Relaxed structures from a DFT study of interstitial Cl in GaAlAs2 (P-4m2)

They can include metastable forms and reference structures, such as a clean host or a free molecule. Learned potentials proposed many of the starting structures, and made any amorphous part.

A periodic cell (Al12As24ClGa12, charge -1), relaxed in r2SCAN:
49
Lattice="-4.0142 -8.0284 -5.6691 4.0142 -8.0284 5.6691 -8.0284 4.0142 5.6691" pbc="T T T"
Al -6.04 -5.99 -2.869
As -2.025 -11.981 -1.468
As -5.97 -8.024 -1.473
As -5.981 -3.994 -1.463
As -2.006 -4.033 -1.476
As -1.988 -8 -1.212
Ga -4.009 -12.025 -0.017
Ga -0.048 -11.967 -0.037
Ga -7.965 -8.042 -0.043
Ga -7.979 -4.005 -0.034
Ga -3.986 -3.999 -0.024
Ga -4.021 -7.997 0.069
Ga 0.029 -7.994 0.087
As -0.092 -13.935 1.357
As -4.023 -10.032 1.428
As 0.013 -10.018 1.428
As -7.919 -6.101 1.393
As -4.001 -5.973 1.444
As 0.03 -5.972 1.428
As -0.089 -2.097 1.369
As -4.01 -1.987 1.389
As -7.93 -1.901 1.388
Cl -10.041 -4 1.55
Al -6.032 -10.028 2.81
Al -2 -10.017 2.814
Al -1.98 -5.98 2.819
Al -10.034 -5.925 2.804
Al -10.043 -2.063 2.798
Al -5.987 -1.959 2.822
Al -2.021 -2.024 2.807
Al -5.99 -6.015 2.853
As -6.036 -12.05 4.137
As -6.025 -8.026 4.244
As -2.007 -7.997 4.197
As 1.963 -8.011 4.17
As -6.044 -3.982 4.24
As -5.996 0.028 4.237
As -2.022 -3.998 4.255
Ga -3.992 -7.981 5.637
Ga -0.007 -8.012 5.629
Ga 3.947 -8.022 5.617
Ga -8.05 -0.027 5.613
Ga -4.038 -3.996 5.662
As -4.035 -6.001 7.06
As -0.014 -6.018 7.055
As -4.016 -1.994 7.067
Al -2.021 -6.021 8.446
Al -6.021 -6.032 8.491
Al -6.008 -1.952 8.494

A periodic cell (Al12As24ClGa12, charge +1), relaxed in r2SCAN:
49
Lattice="-4.0142 -8.0284 -5.6691 4.0142 -8.0284 5.6691 -8.0284 4.0142 5.6691" pbc="T T T"
Cl -4.009 -7.435 -4.14
Al -6.113 -5.803 -2.695
Al -1.95 -5.814 -2.693
As -2.067 -12.01 -1.488
As -2.016 -7.963 -1.449
As -6.002 -7.942 -1.448
As -6.108 -3.862 -1.267
As -1.951 -3.88 -1.289
Ga -4.02 -12.01 0.009
Ga -8.002 -8.003 -0.018
Ga -4.009 -7.987 -0.004
Ga -4.016 -3.959 0.047
Ga -8.111 -3.971 0.106
As -0.038 -10.058 1.425
As -4.007 -10.002 1.407
As 0.011 -6.129 1.449
As -8.035 -6.014 1.428
As -3.991 -5.986 1.414
As 0.006 -2.269 1.416
As -4.021 -1.97 1.455
As -8.086 -1.946 1.463
As -0.009 -13.151 1.782
Al -6.028 -10.036 2.79
Al -10.04 -5.973 2.809
Al -6.001 -5.992 2.797
Al -2.004 -5.978 2.847
Al -6.04 -2.005 2.837
Al -2.005 -1.963 2.834
Al -2.04 -9.982 2.87
As -5.97 -12.084 4.162
As -5.968 -8.016 4.175
As 1.956 -8.046 4.164
As -6.03 -4.018 4.237
As -2.001 -3.967 4.246
As -5.993 -0.009 4.231
As -1.995 -7.975 4.261
Ga -8.037 3.371 5.242
Ga -8.037 -7.886 5.414
Ga -8.042 -4.035 5.639
Ga -4.015 -4.003 5.648
Ga -4.005 -8.009 5.669
Ga 0.017 -8.034 5.679
Ga -7.956 -0.188 5.676
As -4.003 -6.006 7.067
As 0.061 -6.007 7.055
As -4.004 -1.993 7.055
Al -1.955 -6.063 8.434
Al -6.025 -6.032 8.447
Al -5.983 -1.993 8.471

A periodic cell (Al12As24ClGa12, atomic moments summing to 0.6 μB), relaxed in r2SCAN:
49
Lattice="-4.0142 -8.0284 -5.6691 4.0142 -8.0284 5.6691 -8.0284 4.0142 5.6691" pbc="T T T"
Cl -4.026 -7.33 -4.252
Al -6.069 -5.854 -2.707
Al -2.04 -5.838 -2.727
As -2.037 -12.029 -1.468
As -2.026 -7.959 -1.472
As -5.997 -7.978 -1.445
As -6.125 -3.89 -1.261
As -1.929 -3.9 -1.293
Ga -4.004 -12.028 0.002
Ga -8.002 -8.02 -0.024
Ga -3.998 -8.014 -0.002
Ga -4.009 -3.972 0.029
Ga -8.116 -3.97 0.119
As -0.031 -9.925 1.343
As -3.998 -10.025 1.416
As 0.015 -6.103 1.447
As -8.036 -6.029 1.431
As -3.997 -6.004 1.415
As 0.027 -2.27 1.42
As -4.016 -1.973 1.438
As -8.119 -1.948 1.476
As -0.043 -12.847 2.036
Al -6.023 -10.048 2.801
Al -1.992 -10.017 2.846
Al -10.036 -5.991 2.825
Al -6.006 -6.011 2.806
Al -2.001 -6.003 2.842
Al -6.041 -1.999 2.812
Al -1.992 -1.983 2.819
As 1.969 -8.077 4.148
As -5.969 -12.103 4.16
As -5.998 -8.031 4.19
As -6.018 -4.005 4.21
As -1.997 -3.989 4.242
As -5.997 -0.017 4.229
As -1.996 -8.005 4.254
Ga -8.032 3.379 5.278
Ga -8.036 -7.889 5.524
Ga -8.043 -3.959 5.592
Ga -4.014 -4.012 5.646
Ga -4.015 -8.028 5.655
Ga 0.031 -8.035 5.659
Ga -7.956 -0.165 5.696
As -4.01 -6.023 7.061
As 0.073 -6.024 7.058
As -4.005 -2.003 7.061
Al -6.062 -6.059 8.423
Al -1.953 -6.073 8.427
Al -5.988 -2.008 8.484

A periodic cell (Al12As24ClGa12, charge +1), relaxed in r2SCAN:
49
Lattice="-4.0142 -8.0284 -5.6691 4.0142 -8.0284 5.6691 -8.0284 4.0142 5.6691" pbc="T T T"
Al -2.051 -6.091 -2.837
Al -6.039 -6.004 -2.817
As -2.08 -8.085 -1.379
As -6.05 -8.019 -1.418
As -2.031 -4.157 -1.375
As -6.025 -4.003 -1.412
As -2.045 -11.263 -1.002
Ga -0.034 -8.044 -0.03
Ga -8.044 -4.016 -0.025
Ga -4.04 -3.989 0.036
Ga -4.092 -7.983 0.064
Ga -4.174 -11.833 0.203
Ga 0.067 -11.842 0.205
As -0.041 -14.016 1.411
As -8.024 -6.041 1.371
As -0.069 -6.05 1.366
As -8.072 -2.044 1.427
As -4.042 -1.985 1.449
As -0.065 -2.016 1.397
As -4.032 -5.982 1.466
As -4.126 -9.881 1.616
As 0.024 -9.896 1.593
Al -10.064 -5.926 2.66
Al -6.057 -6.027 2.845
Al -6.062 -2.024 2.829
Al -2.037 -9.996 2.917
Al -2.011 -6.036 2.865
Al -2.036 -1.994 2.855
Al -6.149 -10.009 2.951
As -6.055 -4.027 4.235
As -1.985 -4.009 4.237
As -6.048 -0.009 4.217
As -6.062 -12.06 4.257
As 1.985 -8.34 4.274
As -6.106 -7.987 4.308
As -2.04 -8.006 4.301
Cl 1.984 -5.502 4.359
Ga -4.009 -4.076 5.612
Ga -4.062 -0.026 5.636
Ga -4.058 -8.057 5.687
Ga -0.028 -8.019 5.692
Ga 3.979 -8.027 5.666
Ga -8.022 -0.008 5.653
As -4.006 -2.069 7.022
As -4.017 -6.054 7.079
As -0.001 -5.965 7.085
Al -6.054 -2.63 8.142
Al -5.971 -6.234 8.523
Al -2.016 -6.02 8.492

A periodic cell (Al12As24ClGa12, atomic moments summing to 0.6 μB), relaxed in r2SCAN:
49
Lattice="-4.0142 -8.0284 -5.6691 4.0142 -8.0284 5.6691 -8.0284 4.0142 5.6691" pbc="T T T"
Al -6.006 -6.127 -2.872
As -5.946 -4.114 -1.525
As -1.98 -11.996 -1.364
As -6.057 -8.063 -1.394
As -1.962 -8.001 -1.322
As -2.098 -3.09 -0.548
Ga -7.956 -4.236 -0.179
Ga -4.047 -8.051 0.013
Ga 0.027 -12.067 0.058
Ga -4.168 -4.038 0.154
Ga 0.053 -3.912 0.207
As -7.91 -2.28 1.195
As -0.05 -14.16 1.337
As -4.018 -10.057 1.435
As -8.027 -6.099 1.415
As 0.028 -10.056 1.48
As -4.03 -6.08 1.473
As 0.011 -6.003 1.475
As -4.109 -1.957 1.537
As 0.089 -1.898 1.591
Al -9.995 -2.508 2.442
Al -6.032 -10.082 2.838
Al -2.003 -10.063 2.84
Al -2.019 -2.018 2.848
Al 2.002 -9.943 2.928
Al -6.044 -6.082 2.862
Al -9.948 -5.968 2.947
Al -2.004 -6.05 2.867
Al 2.026 -5.917 2.862
Al -6.133 -2.043 2.89
Cl -9.511 -0.453 2.938
As -6.034 -12.122 4.198
As 1.986 -7.895 4.235
As -1.999 -4.033 4.249
As -6.037 -8.089 4.265
As -2.015 -8.066 4.254
As -6.028 -4.064 4.263
As -6.113 -0.021 4.28
Ga -4.026 -8.121 5.677
Ga -0.01 -8.037 5.684
Ga -4.006 -4.056 5.67
Ga 0 -4.033 5.688
Ga -4.068 -0.074 5.67
Ga -7.966 -4.01 5.752
As -4.051 -6.058 7.075
As -0.014 -6.046 7.102
As -4.024 -2.057 7.094
Al -2.048 -6.08 8.475
Ga -4.037 -4.084 11.277

A periodic cell (Al12As24ClGa12, atomic moments summing to 0.6 μB), relaxed in r2SCAN:
49
Lattice="-4.0142 -8.0284 -5.6691 4.0142 -8.0284 5.6691 -8.0284 4.0142 5.6691" pbc="T T T"
Al -6.048 -5.99 -2.817
Al -2.002 -6.013 -2.806
As -1.962 -12.008 -1.465
As -6.055 -8.018 -1.426
As -1.987 -8.021 -1.426
As -6.016 -3.99 -1.417
As -1.974 -4.012 -1.402
Ga -3.97 -11.962 -0.085
Ga -0.002 -12.048 0.028
Ga -0.005 -8.06 0.045
Ga -4.009 -7.98 -0.039
Ga -8.013 -4.01 -0.003
Ga -3.996 -3.978 -0.008
Ga -7.946 -8.19 0.148
Ga -0.087 -4.159 0.172
As -3.975 -9.974 1.38
As -8.014 -6.043 1.386
As -4.022 -5.995 1.409
As -8.042 -2.018 1.443
As -4.006 -1.964 1.409
As 0.025 -2.013 1.403
As -0.008 -14.05 1.458
As 0.02 -10.06 1.463
As -0.087 -6.147 1.595
Al -2.004 -10.02 2.838
Al -10.002 -5.996 2.806
Al -6.027 -6.016 2.811
Al -6.023 -2.095 2.775
Al -1.991 -1.979 2.815
Al 2.036 -10.018 2.874
Al -5.916 -9.818 2.857
Al -2.094 -6.044 2.923
Al 2.015 -6.035 2.869
As -6.042 -4.071 4.244
As -2.018 -3.978 4.234
As -5.979 -11.692 4.274
As -2.055 -8.049 4.289
As 2.01 -8.023 4.286
As -6.005 -7.909 4.306
Cl -5.881 1.427 4.272
As -6.042 -1.045 4.904
Ga -8.003 -12.016 5.667
Ga -4.008 -8.035 5.727
Ga -0.025 -7.992 5.662
Ga -4.033 -3.992 5.651
As 0.05 -5.919 6.995
As -4.031 -5.979 7.067
As -3.922 -2.121 7.256
Al -1.984 -5.38 8.191

A periodic cell (Al12As24ClGa12, atomic moments summing to 0.6 μB), relaxed in r2SCAN:
49
Lattice="-4.0142 -8.0284 -5.6691 4.0142 -8.0284 5.6691 -8.0284 4.0142 5.6691" pbc="T T T"
Al -2.049 -6.02 -2.872
Al -6.037 -6.022 -2.824
As -6.047 -8.033 -1.417
As -2.081 -7.971 -1.448
As -2.028 -4.131 -1.378
As -6.035 -4.012 -1.422
As -2.055 -10.984 -0.764
Ga -0.071 -8.059 -0.055
Ga -4.059 -7.997 0.044
Ga -8.046 -4.035 -0.013
Ga -4.045 -4.008 0.025
Ga -0.001 -4.035 0.003
Ga -0.026 -0.014 0.012
Ga -4.135 -11.876 0.194
Ga 0.011 -11.871 0.184
As -0.043 -14.026 1.399
As -8.051 -6.057 1.395
As -0.058 -6.079 1.351
As -8.06 -2.032 1.406
As -4.04 -2.003 1.443
As -0.041 -2.032 1.422
As -4.037 -5.998 1.463
As -4.15 -9.891 1.619
As 0.046 -9.902 1.59
Al -6.065 -6.04 2.842
Al -1.999 -6.042 2.844
Al -10.068 -5.934 2.762
Al -6.061 -2.03 2.828
Al -2.037 -10.003 2.882
Al -2.03 -2.015 2.855
Al -6.163 -10.005 2.954
As -6.062 -4.037 4.232
As -1.975 -4.032 4.24
As -6.055 -0.018 4.226
As -6.057 -12.069 4.257
As 2.019 -8.363 4.277
As -6.125 -7.991 4.319
As -2.022 -8.014 4.28
Cl 1.932 -5.423 4.256
Ga -4.004 -4.083 5.604
Ga -4.059 -0.035 5.646
Ga -4.046 -8.053 5.655
Ga 0.001 -8.037 5.67
As -4.015 -2.088 7.018
As -4.013 -6.064 7.071
As -0.005 -6 7.086
Al -6.057 -2.64 8.182
Al -5.962 -6.223 8.531
Al -2.016 -6.036 8.492

A periodic cell (Al24As48ClGa24, atomic moments summing to 0.5 μB), relaxed in r2SCAN:
97
Lattice="8.0284 0 -11.3381 4.0142 12.0426 -5.6691 8.0284 4.0142 11.3381" pbc="T T T"
Al 10.04 10.044 -14.16
Al 10.047 6.04 -14.146
As 14.031 12.023 -12.762
As 10.012 12.056 -12.758
As 10.054 8.042 -12.736
Ga 8.035 4.026 -11.32
Ga 8.033 8.021 -11.339
Ga 12.065 8.011 -11.316
Ga 12.019 12.036 -11.345
As 8.022 2.008 -9.915
As 8.036 6.03 -9.899
As 8.01 10.03 -9.932
As 12.047 10.038 -9.926
As 16.049 14.034 -9.905
As 12.084 6.029 -9.843
Al 14.09 10.12 -8.576
Al 10.032 1.97 -8.509
Al 6.022 6.026 -8.501
Al 10.045 6.016 -8.491
Al 10.026 10.003 -8.541
As 14.139 12.069 -7.164
As 6.008 4.02 -7.093
As 10.026 3.99 -7.101
As 6.022 8.025 -7.085
As 10.036 8.021 -7.088
As 14.061 8.238 -7.065
As 5.986 12.018 -7.137
As 10.036 11.995 -7.137
Ga 7.987 11.943 -5.761
Ga 12.128 11.882 -5.839
Ga 8.013 4.003 -5.677
Ga 4.018 8.027 -5.664
Ga 8.028 8.009 -5.67
Ga 12.042 8.028 -5.665
Ga 16.074 12.079 -5.647
Ga 11.907 4.042 -5.537
As 12.175 13.837 -4.462
As 4.02 2.01 -4.252
As 8.026 2.004 -4.252
As 4.009 6.022 -4.239
As 8.005 6.011 -4.246
As 4.01 10.038 -4.246
As 8.03 10.01 -4.246
As 12.043 10.018 -4.248
As 16.068 10.08 -4.219
As 16.055 14.085 -4.221
As 11.969 6.095 -4.141
Al 10.066 13.566 -3.273
Al 6.023 1.99 -2.84
Al 10.028 2.046 -2.839
Al 6.01 6.004 -2.822
Al 14.051 6.047 -2.824
Al 9.966 6.064 -2.775
Al 6.016 10.015 -2.839
Al 10.037 10.009 -2.834
Al 14.046 10.032 -2.831
Al 14.021 14.023 -2.846
Al 2.088 2.072 -2.746
As 6.027 3.993 -1.405
As 10.031 4.039 -1.411
As 14.039 4.029 -1.423
As 6.026 8.017 -1.418
As 14.052 8.042 -1.399
As 10.026 8.05 -1.387
As 10.036 12.02 -1.423
As 14.058 12.037 -1.421
As 2.051 4.067 -1.346
Ga 8.034 3.974 0.017
Ga 12.037 4.033 0.006
Ga 16.048 4.011 -0.005
Ga 8.027 8.024 0.012
Ga 12.046 8.047 0.017
Ga 8.012 12.051 -0.026
Ga 12.057 12.055 -0.014
Ga 4.058 4.02 0.059
As 3.93 1.893 1.31
As 8.008 6.036 1.44
As 12.031 6.04 1.434
As 8.06 10.05 1.387
As 12.041 10.061 1.429
As 12.025 14.054 1.418
Al 10.015 6.028 2.838
Al 14.039 6.026 2.833
Al 10.036 10.048 2.839
Al 14.031 14.021 2.812
Al 10.031 14.057 2.844
Cl 6.434 3.583 2.912
Al 6.034 6.198 2.948
As 9.981 4.012 4.242
As 10.028 8.038 4.249
As 10.039 12.052 4.258
As 5.967 4.957 5.091
Ga 12.005 4.009 5.653
Ga 12.032 8.034 5.668
Ga 8.037 8.084 5.695
Ga 8.112 4.125 5.847
As 8.121 6.157 7.235

A periodic cell (Al24As48ClGa24, charge -1), relaxed in r2SCAN:
97
Lattice="8.0284 0 -11.3381 4.0142 12.0426 -5.6691 8.0284 4.0142 11.3381" pbc="T T T"
As 10.032 8.012 -12.75
As 10.074 12.037 -12.759
As 14.057 12.034 -12.527
Ga 12.058 8.037 -11.354
Ga 8.057 12.036 -11.354
Ga 8.034 8.03 -11.333
Ga 12.03 12.038 -11.236
As 7.933 2.104 -9.928
As 8.022 6.04 -9.912
As 12.051 6.048 -9.923
As 8.034 10.034 -9.927
As 12.032 10.003 -9.887
As 16.08 14.072 -9.889
Al 10.041 1.927 -8.509
Al 6.023 6.029 -8.492
Al 10.045 6.001 -8.521
Al 10.032 10.009 -8.502
Al 14.056 10.027 -8.504
As 6.028 12.038 -7.168
As 6.022 4.023 -7.078
As 10.04 3.993 -7.119
As 6.027 8.03 -7.079
As 10.05 7.998 -7.114
As 14.051 8.026 -7.09
As 10.088 12.039 -7.137
As 14.068 12.039 -7.097
Ga 4.032 3.997 -5.652
Ga 8.049 3.998 -5.683
Ga 12.028 4.013 -5.679
Ga 8.07 7.975 -5.682
Ga 12.039 8.026 -5.676
Ga 8.101 12.037 -5.688
Ga 12.06 12.043 -5.684
Ga 16.072 12.04 -5.674
As 4.024 1.992 -4.252
As 8.04 5.99 -4.256
As 12.033 6.023 -4.257
As 3.922 9.931 -4.264
As 8.13 9.929 -4.264
As 12.07 10.041 -4.261
As 16.044 14.05 -4.252
As 8.017 2.031 -4.217
As 4.016 5.996 -4.243
As 16.078 10.036 -4.248
As 12.065 14.041 -4.25
Cl 6.024 12.039 -4.096
Al 6.036 6.034 -2.851
Al 14.062 10.05 -2.851
Al 6.02 2.025 -2.828
Al 10.042 2.008 -2.834
Al 2.019 6.003 -2.821
Al 10.035 6.021 -2.833
Al 14.036 6.032 -2.849
Al 10.077 10.007 -2.833
Al 6.027 10.106 -2.843
Al 14.054 14.045 -2.833
Al 18.035 14.022 -2.829
As 2.01 4.006 -1.403
As 6.031 4.039 -1.44
As 10.018 4.013 -1.422
As 14.003 4.026 -1.45
As 6.023 8.041 -1.449
As 10.045 8.016 -1.404
As 14.033 8.047 -1.448
As 10.006 12.035 -1.427
As 14.051 12.041 -1.416
Ga 8.017 4.01 0.001
Ga 12.02 4.015 -0.006
Ga 15.999 4.015 -0.019
Ga 4.052 4.061 -0.007
Ga 8.012 8.015 -0.014
Ga 12.049 8.013 0.009
Ga 16.021 8.071 -0.012
Ga 12.019 12.029 -0.02
Ga 8.054 12.03 0.102
As 4.115 2.103 1.407
As 8.017 6.015 1.422
As 12.017 6.008 1.433
As 12.052 10.027 1.419
As 12.041 14.031 1.408
As 8.053 9.988 1.452
Al 6.058 2.027 2.842
Al 6.018 6.017 2.839
Al 10.016 6.013 2.841
Al 14.017 6.04 2.845
Al 10.052 9.999 2.841
Al 14.051 14.041 2.811
Al 10.048 14.054 2.84
As 10.03 12.02 4.218
As 6.033 4.021 4.268
As 10.042 4.008 4.256
As 10.05 8.009 4.269
Ga 8.037 4.018 5.684
Ga 8.026 8.03 5.667
Ga 12.014 11.992 5.654
As 8.028 6.033 7.092
Al 10.042 6.024 8.488

A periodic cell (Al24As48ClGa24, charge +1), relaxed in r2SCAN:
97
Lattice="8.0284 0 -11.3381 4.0142 12.0426 -5.6691 8.0284 4.0142 11.3381" pbc="T T T"
Al 10.036 10.048 -14.165
As 10.055 8.046 -12.752
As 10.029 12.042 -12.758
As 14.064 12.073 -12.711
Ga 12.021 12.064 -11.331
Ga 11.899 8.213 -11.144
As 8.024 1.995 -9.915
As 8.039 6.01 -9.92
As 12.064 6.048 -9.948
As 8.017 10.024 -9.924
As 16.057 14.092 -9.891
As 11.976 10.176 -9.753
Al 10.032 2.011 -8.51
Al 10.054 6.001 -8.527
Al 9.955 10 -8.427
Al 14.044 10.078 -8.418
As 6.02 3.999 -7.117
As 10.067 4.001 -7.115
As 6.023 8.028 -7.114
As 10.037 7.975 -7.078
As 14.046 8.043 -7.061
As 6.015 12.035 -7.095
As 10.017 11.959 -7.028
As 14.052 12.081 -7.03
Ga 8.057 3.975 -5.742
Ga 4.057 8.039 -5.666
Ga 8.011 8.014 -5.698
Ga 8.006 12.061 -5.662
Ga 12.041 4.044 -5.649
Ga 12.035 8.037 -5.648
Ga 12.039 12.055 -5.626
Ga 16.072 12.059 -5.628
As 3.991 1.968 -4.271
As 8.041 2.01 -4.258
As 3.956 5.961 -4.336
As 8.072 5.971 -4.324
As 4.003 10.046 -4.26
As 8.057 10.026 -4.272
As 12.021 6.044 -4.219
As 12.048 10.04 -4.226
As 16.073 10.047 -4.221
As 12.029 14.066 -4.218
As 16.056 14.069 -4.228
Al 6.01 5.412 -3.224
Al 6.035 10.191 -2.955
Al 6.012 1.778 -2.904
Al 10.033 2.01 -2.82
Al 2.028 6.009 -2.807
Al 10.009 6.019 -2.805
Al 14.039 6.034 -2.826
Al 14.057 10.039 -2.819
Al 10.04 10.057 -2.82
Al 14.045 14.05 -2.825
As 6.011 3.689 -1.453
As 1.999 3.998 -1.423
As 10.028 4.015 -1.412
As 14.036 4.028 -1.421
Cl 6.044 6.571 -1.358
As 14.043 8.035 -1.41
As 10.001 8.055 -1.406
As 14.05 12.045 -1.415
As 10.038 12.057 -1.404
As 6.021 8.793 -0.968
Ga 4.005 3.991 -0.022
Ga 8.015 3.993 -0.019
Ga 12.037 4.022 0.006
Ga 16.045 4.024 -0.022
Ga 12.031 8.033 0.002
Ga 16.05 8.02 0.004
Ga 12.05 12.049 0.014
Ga 16.054 12.03 0
Ga 8.06 12.095 0.042
Ga 16.035 16.034 -0.02
Ga 8.166 8.224 0.215
As 4.01 2.009 1.439
As 8 6.048 1.393
As 12.025 6.026 1.42
As 12.045 10.039 1.427
As 12.03 14.062 1.42
As 8.091 10.193 1.6
Al 10.007 6.006 2.811
Al 14.039 6.008 2.819
Al 6.018 6.05 2.844
Al 14.058 10.027 2.82
Al 10.041 14.064 2.849
Al 14.039 14.053 2.818
Al 6.01 2.027 2.86
Al 10.111 10.091 2.931
As 10.015 4.014 4.24
As 10.002 8.01 4.22
As 6.009 4.043 4.256
As 10.065 12.091 4.311
Ga 12.007 7.959 5.596
Ga 8.017 4.027 5.668
Ga 8.031 8.039 5.692
As 8.015 6.026 7.096
Al 10.025 6.008 8.498

A periodic cell (Al24As48ClGa24, atomic moments summing to 0.6 μB), relaxed in r2SCAN:
97
Lattice="8.0284 0 -11.3381 4.0142 12.0426 -5.6691 8.0284 4.0142 11.3381" pbc="T T T"
Al 10.038 10.044 -14.162
Al 10.048 6.038 -14.143
As 14.031 12.022 -12.763
As 10.02 12.054 -12.757
As 10.05 8.041 -12.74
Ga 8.04 4.023 -11.322
Ga 8.032 8.018 -11.336
Ga 12.059 8.006 -11.317
Ga 12.024 12.042 -11.338
As 8.023 2.005 -9.915
As 8.034 6.023 -9.899
As 8.017 10.027 -9.932
As 12.046 10.033 -9.929
As 16.051 14.036 -9.905
As 12.084 6.021 -9.848
Al 14.085 10.122 -8.57
Al 10.03 1.972 -8.505
Al 6.02 6.032 -8.498
Al 10.045 6.021 -8.492
Al 10.029 10.008 -8.531
As 14.138 12.073 -7.172
As 6.007 4.02 -7.095
As 10.029 3.996 -7.102
As 6.022 8.031 -7.082
As 10.037 8.022 -7.084
As 14.064 8.238 -7.059
As 5.981 12.019 -7.146
As 10.036 12.001 -7.127
Ga 7.978 11.943 -5.764
Ga 12.133 11.886 -5.84
Ga 8.014 3.999 -5.682
Ga 4.018 8.027 -5.659
Ga 8.029 8 -5.667
Ga 12.042 8.032 -5.656
Ga 16.075 12.067 -5.658
Ga 11.912 4.043 -5.54
As 12.174 13.837 -4.46
As 8.02 10.005 -4.256
As 4.023 2.004 -4.25
As 8.03 2.007 -4.248
As 4.008 6.02 -4.237
As 8.015 5.998 -4.247
As 4.011 10.038 -4.245
As 12.039 10.025 -4.248
As 16.071 10.084 -4.213
As 16.061 14.074 -4.241
As 11.961 6.088 -4.144
Al 10.065 13.562 -3.273
Al 14.03 14.02 -2.853
Al 6.026 1.992 -2.838
Al 10.031 2.055 -2.837
Al 6.015 6.003 -2.829
Al 9.967 6.069 -2.77
Al 14.044 6.057 -2.822
Al 6.017 10.014 -2.836
Al 10.027 9.999 -2.839
Al 14.046 10.035 -2.833
Al 2.089 2.076 -2.747
As 6.031 3.995 -1.41
As 10.027 4.045 -1.408
As 14.045 4.032 -1.427
As 6.024 8.011 -1.417
As 10.021 8.05 -1.377
As 14.051 8.05 -1.392
As 10.033 12.004 -1.429
As 14.059 12.037 -1.422
As 2.061 4.067 -1.343
Ga 8.03 3.977 0.021
Ga 12.04 4.035 -0.002
Ga 16.05 4.013 -0.005
Ga 8.023 8.027 0.017
Ga 12.042 8.048 0.022
Ga 8.011 12.054 -0.024
Ga 12.054 12.058 -0.019
Ga 4.066 4.013 0.061
As 3.926 1.884 1.31
As 8.006 6.035 1.443
As 12.03 6.033 1.43
As 8.057 10.051 1.39
As 12.041 10.066 1.427
As 12.024 14.052 1.416
Al 10.016 6.039 2.839
Al 14.039 6.027 2.832
Al 10.035 10.05 2.841
Al 14.032 14.023 2.808
Al 10.032 14.061 2.844
Cl 6.405 3.581 2.907
Al 6.032 6.204 2.949
As 9.983 4.01 4.234
As 10.028 8.044 4.257
As 10.046 12.055 4.256
As 5.973 4.964 5.091
Ga 12.009 4.007 5.653
Ga 12.034 8.033 5.674
Ga 8.041 8.089 5.707
Ga 8.114 4.123 5.841
As 8.117 6.15 7.236

A periodic cell (Al24As48ClGa24, charge +1), relaxed in r2SCAN:
97
Lattice="8.0284 0 -11.3381 4.0142 12.0426 -5.6691 8.0284 4.0142 11.3381" pbc="T T T"
As 10.051 12.076 -12.79
As 14.022 12.078 -12.785
As 10.031 8.04 -12.744
Ga 8.046 12.033 -11.359
Ga 12.036 8.047 -11.319
Ga 12.036 12.07 -11.333
As 12.047 6.042 -9.9
As 8.038 6.066 -9.878
As 8.071 10.032 -9.938
As 12.038 10.063 -9.911
As 16.023 14.034 -9.936
Cl 8.059 0.603 -9.839
As 8.04 2.84 -9.488
Al 10.061 6.06 -8.468
Al 14.04 10.046 -8.5
Al 10.046 10.06 -8.485
Al 5.915 2.185 -8.336
Al 10.153 2.194 -8.32
As 6.073 11.985 -7.168
As 6.039 8.023 -7.102
As 14.034 8.04 -7.086
As 10.043 8.062 -7.069
As 14.036 12.05 -7.082
As 10.007 12.064 -7.063
As 5.949 4.13 -6.925
As 10.099 4.156 -6.921
Ga 8.032 8.033 -5.661
Ga 16.047 12.035 -5.681
Ga 12.028 12.058 -5.665
Ga 8.024 4.056 -5.59
Ga 12.108 4.071 -5.568
Ga 12.046 8.049 -5.649
Ga 8.009 12.034 -5.631
As 3.996 9.725 -4.287
As 4.011 1.96 -4.222
As 8.022 2.024 -4.22
As 3.998 5.948 -4.183
As 8.032 6.066 -4.194
As 12.07 6.076 -4.179
As 8.019 10.034 -4.233
As 16.049 10.045 -4.248
As 12.027 10.061 -4.241
As 16.047 14.035 -4.241
As 12.031 14.06 -4.234
Al 6.001 10.031 -2.856
Al 14.036 10.049 -2.854
Al 18.056 14.039 -2.856
Al 6.015 2.018 -2.811
Al 10.034 2.016 -2.814
Al 6.021 6.035 -2.798
Al 10.046 6.039 -2.795
Al 14.097 6.033 -2.832
Al 10.028 10.043 -2.825
Al 18.044 10.059 -2.83
Al 14.038 14.043 -2.828
As 2.051 4.012 -1.451
As 13.98 3.956 -1.507
As 6.028 4.026 -1.398
As 10.047 4.025 -1.396
As 10.029 8.046 -1.401
As 14.027 8.042 -1.433
As 6.007 8.053 -1.404
As 14.044 12.035 -1.416
As 10.02 12.051 -1.423
Ga 16.074 8.215 -0.155
Ga 4.029 4.037 0.022
Ga 8.036 4.021 0.021
Ga 12.049 3.996 0.033
Ga 8.015 8.031 0.01
Ga 12.029 8.044 0.015
Ga 8 12.034 -0.025
Ga 12.029 12.035 -0.011
Ga 16.054 12.069 -0.012
As 3.983 2.032 1.434
As 8.033 6.031 1.435
As 12.079 6.035 1.429
As 8.008 10.041 1.416
As 12.039 10.042 1.431
As 12.038 14.042 1.409
Al 6.007 2.018 2.842
Al 6.027 6.029 2.849
Al 10.047 6.019 2.833
Al 10.014 10.01 2.819
Al 14.036 10.038 2.848
Al 9.997 13.978 2.77
Al 14.086 14.001 2.759
As 10.048 4.013 4.241
As 10.021 12.005 4.23
As 6.019 4.025 4.261
As 10.02 8.018 4.254
Ga 12.029 15.403 5.239
Ga 12.043 11.81 5.601
Ga 8.037 4.003 5.651
Ga 8.011 8.041 5.662
Ga 11.961 7.992 5.76
As 8.034 6.02 7.068
Al 10.015 6.006 8.483
